Relaxed structures from a DFT study of W on Ga's site in GaAl7N8 (Cm)

They can include metastable forms and reference structures, such as a clean host or a free molecule. Learned potentials proposed many of the starting structures, and made any amorphous part.

A periodic cell (Al28Ga3N32W, charge -1, atomic moments summing to 1.6 μB), relaxed in HSE06:
64
Lattice="-5.0094 -6.2314 -5.3961 5.0094 -6.2314 5.3961 -5.0098 -6.2314 5.3975" pbc="T T T"
Al -4.971 -7.78 -2.707
Al -7.511 -9.366 -1.803
N -4.378 -9.355 -1.836
Al -2.483 -9.35 -1.802
N -4.408 -6.241 -1.766
Al -2.504 -6.241 -1.795
Al -2.485 -3.132 -1.803
N -6.955 -9.365 -0.011
Ga -5.018 -9.34 -0.005
N -1.915 -9.33 0.005
Al -5.012 -6.242 0.022
N -1.949 -6.241 0.004
N -1.915 -3.152 0.003
Al -7.471 -10.945 0.913
N -4.422 -10.911 0.94
Al -2.546 -10.84 0.926
N 0.606 -7.854 0.891
N -4.399 -7.766 0.928
Al -2.503 -7.787 0.91
Al -2.503 -4.694 0.911
N 0.607 -4.628 0.892
N 0.704 -10.912 0.962
N 0.706 -1.571 0.963
N -6.884 -14.021 2.726
Al -5.002 -14.036 2.721
N -1.882 -14.039 2.697
N -6.886 -10.923 2.725
Al -5.003 -10.911 2.722
N -1.883 -10.906 2.697
Al 0.037 -10.933 2.688
Al -5.002 -7.792 2.728
N -1.887 -7.812 2.694
Al 0 -7.822 2.67
N -1.886 -4.67 2.694
Al 0.001 -4.661 2.671
N -4.302 -6.241 3.504
N 0.557 -6.242 3.537
Al 2.438 -6.241 3.495
N -4.398 -15.587 3.596
N -4.366 -12.473 3.556
Al -2.472 -12.473 3.584
N -4.4 -9.358 3.595
N 0.629 -9.359 3.561
Al -2.503 -9.349 3.595
Al -2.438 -6.241 3.608
W 4.59 -6.243 5.275
Al -5.001 -15.692 5.396
Ga -5.006 -12.472 5.395
N -1.912 -12.473 5.393
Ga -0.007 -9.374 5.393
Al -5.001 -9.253 5.396
N -1.944 -9.348 5.385
N -1.831 -6.242 5.395
Al 0.078 -6.24 5.392
N 2.685 -6.24 5.386
Al -2.515 -14.046 6.274
Al -2.514 -10.899 6.275
N 0.611 -10.949 6.324
Al 2.465 -7.874 6.322
Al -2.461 -7.77 6.31
N 0.589 -7.801 6.336
N -1.913 -14.04 8.068
N -1.911 -10.906 8.069
Al 0.009 -10.921 8.124

A periodic cell (Al28Ga3N32W, charge -2, atomic moments summing to 0.8 μB), relaxed in HSE06:
64
Lattice="-5.0094 -6.2314 -5.3961 5.0094 -6.2314 5.3961 -5.0098 -6.2314 5.3975" pbc="T T T"
Al -5.006 -7.771 -2.677
Al -7.515 -9.358 -1.804
N -4.394 -9.329 -1.802
Al -2.514 -9.322 -1.791
Al -2.531 -6.229 -1.778
Al -2.513 -3.135 -1.79
N -4.43 -6.23 -1.74
N -6.823 -12.461 0.03
Al -4.902 -12.461 0.001
N -6.979 -9.377 -0.006
Ga -5.031 -9.352 0.016
N -1.932 -9.338 0.013
N -1.984 -6.23 0.023
Ga -0.027 -6.231 0
N -1.932 -3.121 0.014
N -2.076 -12.462 0.099
Al -7.529 -10.935 0.926
N -4.396 -10.917 0.944
Al -2.496 -10.895 0.935
N -4.427 -7.775 0.948
Al -2.518 -7.793 0.935
N 0.579 -7.847 0.866
Al -2.519 -4.667 0.936
N 0.578 -4.615 0.866
N 0.631 -10.882 1.005
N 0.629 -1.579 1.006
N -6.905 -13.994 2.728
Al -5.01 -14.002 2.709
N -1.895 -14.027 2.733
N -6.905 -10.926 2.728
Al -5.01 -10.919 2.71
N -1.895 -10.895 2.733
Al 0.003 -10.92 2.719
Al -5.089 -7.829 2.74
N -1.819 -7.822 2.69
Al 0.078 -7.811 2.677
N -1.819 -4.638 2.691
Al 0.078 -4.649 2.677
N -4.074 -6.232 3.287
N -4.399 -15.532 3.578
N -4.387 -12.461 3.566
Al -2.493 -12.461 3.598
N -4.4 -9.389 3.579
N 0.616 -9.362 3.594
Al -2.506 -9.332 3.592
Al -2.251 -6.23 3.589
N 0.627 -6.23 3.57
Al 2.682 -6.227 3.624
W -4.991 -6.228 4.885
Al -5.028 -15.701 5.374
N -1.925 -12.461 5.405
Al -0.013 -12.461 5.448
N -1.969 -9.313 5.389
Ga -0.022 -9.34 5.413
Al -5.027 -9.226 5.377
Al -2.553 -14.045 6.262
Al -2.553 -10.877 6.26
N 0.581 -10.917 6.347
Al -2.521 -7.756 6.322
N 0.613 -7.774 6.339
Al 2.513 -7.796 6.332
N -1.99 -14.092 8.03
N -1.994 -10.827 8.027
Al -0.084 -10.863 8.141

A periodic cell (Al28Ga3N32W, charge -2, atomic moments summing to 2.3 μB), relaxed in HSE06:
64
Lattice="-5.0094 -6.2314 -5.3961 5.0094 -6.2314 5.3961 -5.0098 -6.2314 5.3975" pbc="T T T"
Al -5.005 -7.788 -2.688
Al -7.512 -9.367 -1.809
N -4.383 -9.336 -1.812
Al -2.499 -9.343 -1.801
N -4.426 -6.23 -1.774
Al -2.527 -6.23 -1.79
Al -2.499 -3.116 -1.801
N -6.867 -12.461 0.013
N -6.973 -9.365 -0.015
Al -0.019 -9.411 -0.019
Ga -5.028 -9.338 0.01
N -1.933 -9.338 0.009
N -1.98 -6.23 0.012
Ga -0.023 -6.23 -0.007
N -1.933 -3.121 0.009
Al -0.019 -3.049 -0.019
N -2.158 -12.461 0.147
Al -7.515 -10.914 0.918
N -4.424 -10.909 0.943
Al -2.529 -10.875 0.947
N -4.42 -7.768 0.932
Al -2.52 -7.79 0.929
N 0.597 -7.827 0.869
Al -2.52 -4.669 0.929
N 0.597 -4.633 0.869
N 0.637 -10.835 0.982
N 0.636 -1.625 0.982
N -6.908 -14.003 2.723
Al -5.015 -14.022 2.712
N -1.895 -14.033 2.731
N -6.908 -10.92 2.723
Al -5.015 -10.9 2.712
N -1.895 -10.889 2.731
Al 0.004 -10.902 2.708
N -1.809 -7.822 2.679
Al 0.082 -7.798 2.679
Al 0.082 -4.661 2.679
N -1.809 -4.637 2.679
Al -5.047 -7.758 2.768
N -4.094 -6.23 3.302
N -4.398 -15.559 3.584
N -4.39 -12.461 3.555
Al -2.49 -12.461 3.591
N -4.398 -9.363 3.584
N 0.626 -9.355 3.585
Al -2.503 -9.323 3.587
Al -2.295 -6.229 3.559
N 0.635 -6.23 3.576
Al 2.691 -6.229 3.66
N -1.917 -12.461 5.393
Al -0.006 -12.461 5.428
Ga -0.019 -9.353 5.407
N -1.964 -9.326 5.381
Al 0.089 -6.23 5.392
Al -2.53 -14.034 6.269
Al -2.53 -10.888 6.269
N 0.589 -10.924 6.328
Al -2.506 -7.777 6.315
N 0.585 -7.782 6.34
Al 2.48 -7.816 6.343
N -1.96 -14.067 8.034
N -1.96 -10.855 8.034
Al -0.037 -10.933 8.164
W -0.073 -12.461 10.456

A periodic cell (Al28Ga3N32W, atomic moments summing to 0.9 μB), relaxed in HSE06:
64
Lattice="-5.0094 -6.2314 -5.3961 5.0094 -6.2314 5.3961 -5.0098 -6.2314 5.3975" pbc="T T T"
Al -5.034 -7.814 -2.685
N -4.379 -9.359 -1.841
Al -2.488 -9.348 -1.812
N -4.419 -6.234 -1.824
Al -2.511 -6.231 -1.822
Al -2.49 -3.114 -1.808
W -9.653 -12.389 -0.016
Ga -5 -9.36 -0.02
N -6.949 -9.334 -0.017
N -1.913 -9.342 -0.01
Al -0.025 -9.298 -0.016
Al -5.003 -6.234 -0.014
N -1.966 -6.231 -0.015
Al -0.025 -3.153 -0.011
N -1.916 -3.119 -0.012
Al -7.477 -10.855 0.924
N -4.391 -10.949 0.907
Al -2.471 -10.922 0.881
N -4.395 -7.771 0.884
Al -2.505 -7.794 0.892
N 0.616 -7.799 0.903
Al -2.507 -4.665 0.889
N 0.616 -4.662 0.902
N 0.645 -10.731 1.006
N 0.618 -1.708 0.966
Al -5.037 -7.822 2.643
N -6.894 -14.016 2.699
Al -4.994 -14.02 2.689
N -1.914 -14.028 2.701
N -6.887 -10.906 2.704
Al -4.989 -10.91 2.694
N -1.915 -10.897 2.7
Al -0.028 -10.879 2.749
N -1.878 -7.801 2.679
Al 0.02 -7.786 2.688
N -1.882 -4.659 2.678
Al 0.019 -4.676 2.685
N -4.357 -6.255 3.389
Al -2.47 -6.226 3.524
N -4.421 -15.594 3.589
Al -2.515 -15.588 3.583
N -4.383 -12.466 3.552
Al -2.49 -12.464 3.589
N -4.419 -9.342 3.587
Al -2.515 -9.336 3.582
N 0.628 -9.331 3.567
N 0.6 -6.231 3.6
Al 2.53 -6.227 3.607
Ga -5.024 -12.461 5.38
N -1.896 -12.46 5.385
N -1.945 -9.351 5.379
Ga 0.003 -9.331 5.39
N -2.001 -6.232 5.384
Al -0.023 -6.234 5.389
N 3.152 -6.228 5.386
Al -2.503 -14.006 6.283
Al -2.504 -10.912 6.282
N 0.612 -10.928 6.286
Al -2.512 -7.826 6.319
Al 2.548 -7.77 6.282
N 0.625 -7.746 6.307
N -1.916 -14.022 8.079
N -1.912 -10.905 8.078
Al -0.025 -10.898 8.05

A periodic cell (Al28Ga3N32W, charge +3), relaxed in DD-RSH-CAM:
64
Lattice="-5.0094 -6.2314 -5.3961 5.0094 -6.2314 5.3961 -5.0098 -6.2314 5.3975" pbc="T T T"
Al -5.032 -7.791 -2.609
N -4.383 -9.345 -1.846
Al -2.494 -9.341 -1.808
N -4.413 -6.23 -1.801
Al -2.504 -6.23 -1.8
Al -2.493 -3.118 -1.808
N -6.926 -12.461 0.002
N -6.966 -9.348 -0.001
Ga -5.005 -9.342 -0.01
N -1.903 -9.341 -0.002
N -1.95 -6.23 -0.007
Ga -0.003 -6.23 -0.001
N -1.903 -3.118 -0.002
Al -7.407 -10.892 0.913
N -4.387 -10.939 0.914
N 0.593 -10.923 0.885
N -4.393 -7.753 0.921
Al -2.501 -7.772 0.901
N 0.618 -7.824 0.926
Al -2.501 -4.687 0.901
N 0.618 -4.636 0.926
N 0.594 -1.539 0.886
Al -2.526 -10.819 0.951
N -6.909 -14.016 2.698
Al -5.001 -13.999 2.703
N -1.896 -14.025 2.703
N -6.909 -10.906 2.698
Al -5.001 -10.923 2.703
N -1.896 -10.897 2.703
Al -5.035 -7.863 2.65
N -1.904 -7.79 2.7
Al 0.004 -7.796 2.695
N -1.904 -4.67 2.7
Al 0.003 -4.663 2.695
Al -0.023 -10.9 2.787
Al 2.471 -6.23 3.495
N -4.415 -15.573 3.593
Al -2.511 -15.585 3.598
N -4.385 -12.461 3.563
Al -2.499 -12.461 3.606
N -4.415 -9.35 3.593
Al -2.511 -9.337 3.598
N 0.627 -9.346 3.55
N -4.407 -6.229 3.618
Al -2.384 -6.23 3.578
N 0.599 -6.229 3.598
Al -5.033 -15.494 5.357
N -1.903 -12.461 5.397
Al -0.002 -12.461 5.407
Al -5.033 -9.428 5.356
N -1.956 -9.342 5.395
Ga 0.005 -9.348 5.386
W -4.977 -6.236 5.39
Al 0.021 -6.23 5.394
N 3.179 -6.229 5.394
Al -2.502 -14.013 6.287
Al -2.502 -10.909 6.287
N 0.617 -10.938 6.316
Al 2.484 -7.872 6.347
Al -2.398 -7.798 6.309
N 0.623 -7.752 6.31
Al -0.025 -10.828 8.045
N -1.897 -14.018 8.095
N -1.897 -10.904 8.095

A periodic cell (Al28Ga3N32W, charge +2, atomic moments summing to 0.9 μB), relaxed in DD-RSH-CAM:
64
Lattice="-5.0094 -6.2314 -5.3961 5.0094 -6.2314 5.3961 -5.0098 -6.2314 5.3975" pbc="T T T"
Al -5.024 -7.803 -2.633
N -4.38 -9.351 -1.842
Al -2.49 -9.347 -1.805
N -4.414 -6.23 -1.816
Al -2.505 -6.23 -1.804
Al -2.49 -3.112 -1.805
W -9.935 -12.461 0.029
N -6.958 -12.461 0.006
N -1.871 -12.461 0.014
N -6.963 -9.343 -0.002
Ga -5.004 -9.344 -0.008
N -1.91 -9.343 -0.001
Al -5.007 -6.23 0.003
N -1.954 -6.23 -0.008
Ga -0.004 -6.23 -0.005
N -1.91 -3.116 -0.001
Al -7.441 -10.88 0.918
N -4.394 -10.939 0.913
Al -2.516 -10.86 0.936
N 0.594 -10.846 0.894
N -4.393 -7.753 0.915
Al -2.503 -7.78 0.9
N 0.619 -7.812 0.922
Al -2.502 -4.68 0.9
N 0.619 -4.647 0.922
N 0.594 -1.614 0.893
N -6.908 -14.018 2.7
Al -5.001 -14.006 2.699
N -1.895 -14.027 2.705
N -6.908 -10.904 2.7
Al -5.001 -10.916 2.699
N -1.895 -10.896 2.705
Al -5.023 -7.825 2.663
N -1.894 -7.794 2.695
Al 0.008 -7.79 2.695
N -1.895 -4.666 2.695
Al 0.007 -4.67 2.695
Al -0.015 -10.888 2.763
N -4.418 -15.575 3.588
Al -2.512 -15.584 3.594
N -4.384 -12.461 3.558
Al -2.494 -12.461 3.601
N -4.418 -9.347 3.588
Al -2.513 -9.338 3.594
N 0.629 -9.34 3.554
N -4.363 -6.23 3.571
Al -2.419 -6.23 3.566
N 0.596 -6.23 3.603
Al 2.49 -6.23 3.555
Al -5.034 -15.498 5.362
N -1.899 -12.461 5.394
Al -5.034 -9.425 5.362
N -1.954 -9.348 5.395
Ga 0.005 -9.347 5.389
Al 0.005 -6.23 5.396
Al -2.5 -14.008 6.294
Al -2.5 -10.914 6.294
N 0.616 -10.938 6.311
Al -2.431 -7.811 6.314
N 0.616 -7.751 6.31
Al 2.493 -7.831 6.332
N -1.896 -14.012 8.099
N -1.896 -10.91 8.099
Al -0.014 -10.866 8.06

A periodic cell (Al28Ga3N32W, charge +1, atomic moments summing to 1.9 μB), relaxed in DD-RSH-CAM:
64
Lattice="-5.0094 -6.2314 -5.3961 5.0094 -6.2314 5.3961 -5.0098 -6.2314 5.3975" pbc="T T T"
Al -5.025 -7.808 -2.651
N -4.378 -9.356 -1.835
Al -2.486 -9.348 -1.8
N -4.414 -6.23 -1.812
Al -2.507 -6.23 -1.805
Al -2.485 -3.111 -1.8
N -7.011 -12.461 0.001
Al -5.03 -12.461 0.004
Ga -5.004 -9.35 -0.006
N -6.959 -9.338 -0.006
N -1.907 -9.347 0.001
Al -0.015 -9.295 -0.008
Al -5.005 -6.23 -0.004
N -1.959 -6.229 -0.004
Ga -0.006 -6.23 -0.004
Al -0.015 -3.165 -0.008
N -1.907 -3.112 0.001
Al -7.473 -10.863 0.93
N -4.4 -10.944 0.919
Al -2.501 -10.893 0.911
N -4.391 -7.759 0.904
Al -2.501 -7.79 0.898
N 0.62 -7.808 0.921
Al -2.501 -4.669 0.898
N 0.619 -4.651 0.921
N 0.626 -10.808 0.955
N 0.626 -1.652 0.956
N -6.898 -14.018 2.709
Al -4.998 -14.012 2.705
N -1.903 -14.025 2.703
N -6.898 -10.904 2.709
Al -4.998 -10.91 2.705
N -1.904 -10.897 2.703
Al -0.015 -10.883 2.745
Al -5.025 -7.818 2.656
N -1.89 -7.798 2.692
Al 0.011 -7.788 2.697
N -1.89 -4.662 2.692
Al 0.011 -4.672 2.697
N -4.371 -6.23 3.48
Al -2.448 -6.23 3.543
N -4.417 -15.584 3.598
Al -2.512 -15.581 3.591
N -4.381 -12.461 3.56
Al -2.488 -12.461 3.598
N -4.417 -9.339 3.598
Al -2.512 -9.341 3.591
N 0.631 -9.335 3.562
N 0.588 -6.23 3.608
Al 2.498 -6.229 3.581
N -1.898 -12.461 5.394
N -1.949 -9.353 5.391
Ga 0.005 -9.341 5.39
W -4.856 -6.23 5.393
N 3.101 -6.23 5.395
Al -2.5 -14.007 6.294
Al -2.5 -10.916 6.294
N 0.618 -10.932 6.3
Al -2.464 -7.827 6.326
Al 2.508 -7.798 6.307
N 0.609 -7.747 6.315
N -1.903 -14.016 8.093
N -1.903 -10.906 8.093
Al -0.016 -10.873 8.052

A periodic cell (Al28Ga3N32W, atomic moments summing to 2.5 μB), relaxed in DD-RSH-CAM:
64
Lattice="-5.0094 -6.2314 -5.3961 5.0094 -6.2314 5.3961 -5.0098 -6.2314 5.3975" pbc="T T T"
Al -5.015 -7.761 -2.714
N -4.381 -9.34 -1.853
Al -7.518 -9.352 -1.815
Al -2.489 -9.345 -1.817
N -4.392 -6.23 -1.785
Al -2.5 -6.23 -1.81
Al -2.489 -3.114 -1.817
N -6.942 -9.332 -0.023
Ga -4.997 -9.336 -0.029
N -1.896 -9.349 -0.009
Al -4.988 -6.229 0
N -1.944 -6.23 -0.009
N -1.896 -3.111 -0.009
W 0 -12.461 0.165
Al -7.453 -10.871 0.904
N -4.407 -10.931 0.906
Al -2.517 -10.894 0.905
N 0.685 -10.749 0.942
N -4.386 -7.765 0.902
Al -2.498 -7.788 0.895
N 0.625 -7.8 0.905
Al -2.498 -4.671 0.895
N 0.625 -4.66 0.905
N 0.685 -1.711 0.942
N -6.887 -14.016 2.699
Al -4.993 -14.015 2.69
N -1.91 -14.032 2.694
N -6.888 -10.907 2.699
Al -4.993 -10.907 2.69
N -1.911 -10.891 2.694
Al -0.006 -10.93 2.683
Al -5.003 -7.785 2.674
N -1.889 -7.794 2.687
Al 0.009 -7.799 2.683
N -1.889 -4.665 2.687
Al 0.009 -4.66 2.683
N -4.376 -12.461 3.546
N 0.629 -9.351 3.543
N -4.374 -6.23 3.483
Al 2.484 -6.23 3.544
N -4.413 -15.576 3.579
Al -2.482 -12.461 3.58
N -4.413 -9.346 3.579
Al -2.509 -9.339 3.581
Al -2.493 -6.23 3.562
N 0.583 -6.23 3.572
Al -4.999 -15.529 5.373
Ga -5.006 -12.461 5.381
N -1.889 -12.461 5.382
Al -4.999 -9.394 5.372
N -1.932 -9.358 5.374
Ga 0.013 -9.354 5.367
N -1.931 -6.23 5.39
Al 0.01 -6.23 5.378
N 2.988 -6.23 5.355
Al -2.492 -14.013 6.28
Al -2.492 -10.909 6.28
N 0.623 -10.925 6.298
Al -2.444 -7.82 6.3
N 0.602 -7.76 6.302
Al 2.492 -7.797 6.301
N -1.898 -14.019 8.075
N -1.898 -10.903 8.075
Al 0.006 -10.906 8.071

A periodic cell (Al28Ga3N32W, charge -1), relaxed in DD-RSH-CAM:
64
Lattice="-5.0094 -6.2314 -5.3961 5.0094 -6.2314 5.3961 -5.0098 -6.2314 5.3975" pbc="T T T"
Al -5.04 -7.82 -2.673
N -4.384 -9.363 -1.827
Al -2.496 -9.34 -1.817
N -4.433 -6.23 -1.817
Al -2.525 -6.23 -1.837
Al -2.496 -3.119 -1.817
Ga -5.008 -9.371 -0.01
N -6.955 -9.345 -0.014
N -1.921 -9.332 -0.015
Al -0.029 -9.309 -0.005
Al -5.009 -6.23 -0.008
N -1.979 -6.23 -0.021
Ga -0.024 -6.23 -0.02
Al -0.029 -3.151 -0.005
N -1.921 -3.127 -0.015
Al -7.54 -10.89 0.908
N -4.369 -10.943 0.916
Al -2.445 -10.932 0.879
N -4.407 -7.774 0.884
Al -2.518 -7.79 0.893
N 0.607 -7.79 0.898
Al -2.518 -4.67 0.894
N 0.608 -4.669 0.898
N 0.625 -10.692 1.015
N 0.624 -1.767 1.015
N -6.891 -14.013 2.696
Al -4.995 -14.013 2.685
N -1.92 -14.031 2.711
N -6.891 -10.909 2.696
Al -4.995 -10.909 2.685
N -1.92 -10.891 2.711
Al -0.03 -10.871 2.723
Al -5.036 -7.798 2.653
N -1.878 -7.798 2.677
Al 0.019 -7.786 2.686
N -1.878 -4.661 2.677
Al 0.019 -4.673 2.686
N -4.35 -6.23 3.339
Al -2.494 -6.23 3.549
N -4.428 -15.584 3.586
Al -2.523 -15.597 3.59
N -4.386 -12.461 3.551
Al -2.494 -12.461 3.587
N -4.428 -9.339 3.586
Al -2.522 -9.325 3.59
N 0.625 -9.328 3.568
N 0.616 -6.23 3.587
Al 2.548 -6.23 3.62
N -1.905 -12.461 5.389
N -1.946 -9.346 5.383
Ga 0.001 -9.32 5.386
W -4.502 -6.229 5.383
N -1.913 -6.23 5.376
Al 0.007 -6.23 5.388
N 3.165 -6.23 5.387
Al -2.513 -14.02 6.282
Al -2.513 -10.902 6.283
N 0.602 -10.918 6.28
Al -2.531 -7.801 6.304
Al 2.564 -7.758 6.275
N 0.64 -7.748 6.312
Al -0.026 -10.894 8.049
N -1.916 -14.025 8.074
N -1.916 -10.897 8.075

A periodic cell (Al28Ga3N32W, charge -2, atomic moments summing to 3.8 μB), relaxed in DD-RSH-CAM:
64
Lattice="-5.0094 -6.2314 -5.3961 5.0094 -6.2314 5.3961 -5.0098 -6.2314 5.3975" pbc="T T T"
Al -4.997 -7.76 -2.733
Al -7.515 -9.354 -1.802
N -4.38 -9.339 -1.832
Al -2.492 -9.344 -1.803
N -4.405 -6.23 -1.769
Al -2.508 -6.23 -1.792
Al -2.492 -3.116 -1.803
N -6.825 -12.461 0.004
N -6.938 -9.341 -0.018
Ga -5.003 -9.328 -0.005
N -1.922 -9.324 0.008
Al -5.001 -6.23 0.027
N -1.956 -6.23 0.01
N -1.921 -3.135 0.008
Al -7.451 -10.91 0.909
N -4.423 -10.893 0.947
Al -2.521 -10.885 0.911
N -4.405 -7.758 0.933
Al -2.515 -7.783 0.919
N 0.607 -7.823 0.884
Al -2.515 -4.676 0.919
N 0.607 -4.636 0.884
N 0.747 -10.768 0.991
N 0.747 -1.692 0.991
N -6.879 -14.009 2.73
Al -4.995 -14.025 2.715
N -1.903 -14.035 2.711
N -6.879 -10.914 2.73
Al -4.995 -10.897 2.715
N -1.903 -10.887 2.711
Al 0.013 -10.931 2.664
N -1.865 -7.81 2.691
Al 0.018 -7.813 2.669
N -1.865 -4.649 2.692
Al 0.018 -4.647 2.669
Al -5.007 -7.759 2.753
N -4.239 -6.23 3.426
N 0.563 -6.23 3.527
N -4.401 -15.573 3.593
N -4.371 -12.461 3.555
Al -2.476 -12.461 3.582
N 0.629 -9.352 3.564
N -4.401 -9.35 3.593
Al -2.505 -9.337 3.594
Al -2.417 -6.23 3.595
Al 2.475 -6.23 3.558
Al -5.007 -15.643 5.391
Ga -5.012 -12.461 5.391
N -1.904 -12.461 5.39
N -1.929 -9.35 5.378
Ga 0.006 -9.363 5.392
Al -5.007 -9.28 5.391
Al 0.124 -6.23 5.391
N 2.666 -6.23 5.384
W 4.775 -6.23 5.379
Al -2.514 -14.032 6.276
Al -2.514 -10.891 6.276
N 0.605 -10.933 6.33
Al -2.442 -7.781 6.305
N 0.587 -7.798 6.343
Al 2.488 -7.806 6.307
N -1.918 -14.026 8.063
N -1.918 -10.896 8.063
Al 0.002 -10.932 8.15

A periodic cell (Al28Ga3N32W, charge -3), relaxed in DD-RSH-CAM:
64
Lattice="-5.0094 -6.2314 -5.3961 5.0094 -6.2314 5.3961 -5.0098 -6.2314 5.3975" pbc="T T T"
Al -5.01 -7.77 -2.681
Al -7.515 -9.36 -1.813
N -4.403 -9.315 -1.79
Al -2.531 -9.316 -1.793
Al -2.54 -6.23 -1.775
N -4.437 -6.23 -1.728
N -6.796 -12.461 0.048
Al -4.877 -12.461 0.001
N -6.978 -9.379 -0.017
Ga -5.031 -9.34 0.035
N -1.954 -9.331 0.012
N -2 -6.23 0.027
Ga -0.037 -6.23 -0.001
N -1.954 -3.128 0.012
N -2.092 -12.461 0.092
N 0.566 -7.853 0.847
N 0.566 -4.606 0.847
Al -7.529 -10.933 0.922
N -4.395 -10.916 0.946
Al -2.493 -10.902 0.919
N 0.646 -10.862 1.019
N -4.443 -7.764 0.986
Al -2.531 -7.789 0.954
Al -2.531 -4.67 0.954
N 0.646 -1.598 1.02
N -6.907 -13.99 2.731
Al -5.011 -14.001 2.706
N -1.896 -14.022 2.725
N -6.906 -10.932 2.731
Al -5.011 -10.922 2.707
N -1.896 -10.9 2.726
Al -0.001 -10.921 2.715
N -1.79 -7.835 2.686
Al 0.1 -7.822 2.666
N -1.79 -4.624 2.686
Al 0.1 -4.638 2.667
Al -5.134 -7.817 2.819
N -3.952 -6.23 3.291
N -4.388 -15.508 3.568
N -4.391 -12.461 3.559
Al -2.497 -12.461 3.592
N -4.388 -9.414 3.568
N 0.606 -9.376 3.606
Al 2.478 -9.374 3.603
Al -2.506 -9.331 3.583
Al -2.168 -6.229 3.596
N 0.606 -6.23 3.564
Al 2.76 -6.229 3.621
W -4.913 -6.23 4.817
Al -5.047 -15.743 5.346
Al -5.047 -9.179 5.346
N -1.939 -12.461 5.399
Ga -0.022 -9.352 5.432
N -1.968 -9.312 5.379
Al -0.025 -12.462 5.471
Al -2.575 -14.056 6.248
Al -2.575 -10.867 6.248
Al -2.519 -7.757 6.318
N 0.614 -7.776 6.342
Al 2.516 -7.789 6.315
N 0.566 -10.928 6.382
N -2.045 -14.117 8.007
N -2.045 -10.804 8.006
Al -0.125 -10.874 8.215

A periodic cell (Al28Ga3N32W, charge -1, atomic moments summing to 1.7 μB), relaxed in DD-RSH-CAM:
64
Lattice="-5.0094 -6.2314 -5.3961 5.0094 -6.2314 5.3961 -5.0098 -6.2314 5.3975" pbc="T T T"
Al -4.971 -7.784 -2.712
Al -7.515 -9.365 -1.801
N -4.379 -9.356 -1.836
Al -2.486 -9.35 -1.803
N -4.411 -6.241 -1.77
Al -2.507 -6.241 -1.793
Al -2.485 -3.132 -1.803
N -6.954 -9.364 -0.011
Ga -5.016 -9.341 -0.006
N -1.915 -9.329 0.005
Al -5.007 -6.241 0.02
N -1.949 -6.241 0.004
N -1.915 -3.153 0.005
Al -7.475 -10.943 0.913
N -4.42 -10.911 0.941
Al -2.544 -10.846 0.924
N 0.606 -7.851 0.894
N -4.4 -7.767 0.927
Al -2.506 -7.786 0.911
Al -2.506 -4.697 0.911
N 0.606 -4.631 0.894
N 0.706 -10.899 0.964
N 0.707 -1.583 0.964
N -6.883 -14.02 2.725
Al -5.001 -14.034 2.721
N -1.884 -14.041 2.698
N -6.883 -10.925 2.725
Al -5.001 -10.912 2.721
N -1.884 -10.905 2.698
Al 0.038 -10.93 2.684
Al -4.998 -7.788 2.724
N -1.887 -7.812 2.695
Al -0.001 -7.822 2.671
N -1.887 -4.67 2.695
Al -0.001 -4.66 2.671
N -4.305 -6.241 3.501
N 0.555 -6.241 3.537
Al 2.434 -6.241 3.497
N -4.404 -15.589 3.595
N -4.367 -12.473 3.557
Al -2.474 -12.473 3.583
N -4.403 -9.357 3.596
N 0.63 -9.357 3.56
Al -2.506 -9.349 3.596
Al -2.445 -6.241 3.611
W 4.597 -6.241 5.277
Al -4.998 -15.686 5.401
Ga -5.005 -12.472 5.395
N -1.909 -12.473 5.393
Ga -0.006 -9.371 5.39
Al -4.999 -9.259 5.401
N -1.944 -9.35 5.385
N -1.826 -6.241 5.397
Al 0.082 -6.241 5.394
N 2.692 -6.24 5.381
Al -2.516 -14.047 6.276
Al -2.516 -10.898 6.276
N 0.609 -10.947 6.323
Al 2.466 -7.867 6.319
Al -2.465 -7.771 6.309
N 0.59 -7.802 6.338
N -1.91 -14.038 8.069
N -1.91 -10.907 8.069
Al 0.011 -10.926 8.12

A periodic cell (Al28Ga3N32W, charge -2, atomic moments summing to 0.8 μB), relaxed in DD-RSH-CAM:
64
Lattice="-5.0094 -6.2314 -5.3961 5.0094 -6.2314 5.3961 -5.0098 -6.2314 5.3975" pbc="T T T"
Al -5.006 -7.775 -2.68
Al -7.517 -9.356 -1.802
N -4.392 -9.333 -1.806
Al -2.513 -9.324 -1.793
Al -2.532 -6.229 -1.78
Al -2.512 -3.133 -1.792
N -4.429 -6.229 -1.744
N -6.828 -12.461 0.028
Al -4.907 -12.462 0.005
Al -0.015 -9.458 -0.016
N -6.979 -9.374 -0.006
Ga -5.029 -9.355 0.013
N -1.93 -9.34 0.012
N -1.982 -6.23 0.021
Ga -0.023 -6.231 0
N -1.93 -3.12 0.013
Al -0.015 -3.005 -0.013
N -2.082 -12.462 0.099
Al -7.533 -10.932 0.925
N -4.396 -10.919 0.946
Al -2.497 -10.899 0.934
N -4.424 -7.775 0.941
Al -2.517 -7.792 0.932
N 0.583 -7.842 0.875
Al -2.518 -4.667 0.933
N 0.582 -4.62 0.875
N 0.631 -10.868 1.006
N 0.629 -1.594 1.008
N -6.905 -13.995 2.727
Al -5.01 -14.001 2.709
N -1.896 -14.028 2.733
N -6.905 -10.926 2.727
Al -5.01 -10.921 2.71
N -1.895 -10.894 2.733
Al 0.004 -10.916 2.716
Al -5.081 -7.836 2.731
N -1.824 -7.82 2.69
Al 0.072 -7.808 2.68
Al 0.072 -4.652 2.68
N -1.825 -4.64 2.691
N -4.088 -6.232 3.277
N -4.401 -15.53 3.582
N -4.386 -12.461 3.565
Al -2.492 -12.461 3.597
N -4.402 -9.391 3.583
N 0.619 -9.358 3.59
Al -2.507 -9.334 3.594
Al -2.267 -6.23 3.589
N 0.625 -6.23 3.574
Al 2.68 -6.226 3.63
W -4.987 -6.228 4.883
N -1.924 -12.461 5.405
Al -0.012 -12.461 5.444
N -1.969 -9.316 5.389
Ga -0.02 -9.338 5.41
Al -2.55 -14.044 6.267
Al -2.551 -10.878 6.265
N 0.584 -10.917 6.341
Al -2.525 -7.759 6.321
N 0.613 -7.772 6.341
Al 2.512 -7.792 6.331
N -1.98 -14.089 8.033
N -1.985 -10.83 8.03
Al -0.076 -10.855 8.132
